Relaxed crystal structures

BeCdSn2As4 (I-42m), relaxed in HSE06+D3:
{"group": "I-42m", "cell": {"a": 5.814, "c": 11.292}, "sites": [["Be", "2a", 0, 0, 0], ["Cd", "2b", 0, 0, 0.5], ["Sn", "4d", 0, 0.5, 0.25], ["As", "8i", 0.2233, 0.2233, 0.1113]]}

Ag2CdSnTe4 (I-42m), relaxed in HSE06+D3:
{"group": "I-42m", "cell": {"a": 6.333, "c": 12.831}, "sites": [["Cd", "2a", 0, 0, 0], ["Sn", "2b", 0, 0, 0.5], ["Ag", "4d", 0, 0.5, 0.25], ["Te", "8i", 0.2545, 0.2545, 0.1279]]}

Ag2CdGeTe4 (I-42m), relaxed in HSE06+D3:
{"group": "I-42m", "cell": {"a": 6.24, "c": 12.573}, "sites": [["Cd", "2a", 0, 0, 0], ["Ge", "2b", 0, 0, 0.5], ["Ag", "4d", 0, 0.5, 0.25], ["Te", "8i", 0.2666, 0.2666, 0.1235]]}

Na2CdSnTe4 (I-42m), relaxed in HSE06+D3:
{"group": "I-42m", "cell": {"a": 6.27, "c": 14.584}, "sites": [["Cd", "2a", 0, 0, 0], ["Sn", "2b", 0, 0, 0.5], ["Na", "4d", 0, 0.5, 0.25], ["Te", "8i", 0.2559, 0.2559, 0.1139]]}

CdAu2SiTe4 (I-42m), relaxed in HSE06+D3:
{"group": "I-42m", "cell": {"a": 6.226, "c": 12.099}, "sites": [["Cd", "2a", 0, 0, 0], ["Si", "2b", 0, 0, 0.5], ["Au", "4d", 0, 0.5, 0.25], ["Te", "8i", 0.271, 0.271, 0.1238]]}

KCd2GaTe4 (I-42m), relaxed in HSE06+D3:
{"group": "I-42m", "cell": {"a": 7.415, "c": 9.399}, "sites": [["K", "2a", 0, 0, 0], ["Ga", "2b", 0, 0, 0.5], ["Cd", "4d", 0, 0.5, 0.25], ["Te", "8i", 0.2103, 0.2103, 0.3603]]}

Ag2CdSiTe4 (Pc), relaxed in HSE06+D3:
{"group": "Pn", "cell": {"a": 8.733, "b": 7.55, "c": 7.256, "beta": 90.24}, "sites": [["Ag", "2a", 0.25, 0.3223, 0], ["Cd", "2a", 0.7351, 0.3144, -0.0081], ["Ag", "2a", -0.0069, 0.8489, -0.0221], ["Si", "2a", 0.4916, 0.8211, -0.0168], ["Te", "2a", 0.2285, 0.3308, 0.3733], ["Te", "2a", 0.7551, 0.3334, 0.3751], ["Te", "2a", -0.0143, 0.8724, 0.3577], ["Te", "2a", 0.4977, 0.8181, 0.327]]}
